Relaxed crystal structures

B (R-3m), relaxed in PBE:
{"group": "R-3m", "cell": {"a": 4.899, "c": 12.546}, "sites": [["B", "18h", 0.1187, 0.8813, 0.3915], ["B", "18h", 0.1365, 0.8635, 0.1425]]}

MnB4 (P21/c), relaxed in PBE:
{"group": "P2_1/c", "cell": {"a": 5.876, "b": 5.352, "c": 5.467, "beta": 122.89}, "sites": [["Mn", "4e", 0.2293, 0.0005, 0.0064], ["B", "4e", 0.3373, 0.6305, 0.1796], ["B", "4e", 0.8293, 0.6305, 0.1538], ["B", "4e", 0.3705, 0.3194, 0.2453], ["B", "4e", 0.8644, 0.3138, 0.2259]]}

CrMnB4 (P-6m2), relaxed in PBE:
{"group": "P-6m2", "cell": {"a": 2.786, "c": 7.078}, "sites": [["Cr", "1c", "1/3", "2/3", 0], ["Mn", "1f", "2/3", "1/3", 0.5], ["B", "2h", "1/3", "2/3", 0.3028], ["B", "2i", "2/3", "1/3", 0.2052]]}

CrMnB8 (P21212), relaxed in PBE:
{"group": "P2_12_12", "cell": {"a": 4.676, "b": 5.407, "c": 5.771}, "sites": [["Cr", "2a", 0, 0, 0.1373], ["Mn", "2a", 0, 0, 0.6118], ["B", "4c", 0.1675, 0.6331, 0.1251], ["B", "4c", 0.1629, 0.6319, 0.6247], ["B", "4c", 0.23, 0.3193, 0.125], ["B", "4c", 0.2266, 0.3172, 0.6249]]}

VB2 (P63/mmc), relaxed in PBE:
{"group": "P6_3/mmc", "cell": {"a": 2.938, "c": 13.41}, "sites": [["V", "4f", "1/3", "2/3", 0.138], ["B", "4f", "1/3", "2/3", 0.9783], ["B", "2b", 0, 0, 0.25], ["B", "2d", "1/3", "2/3", 0.75]]}
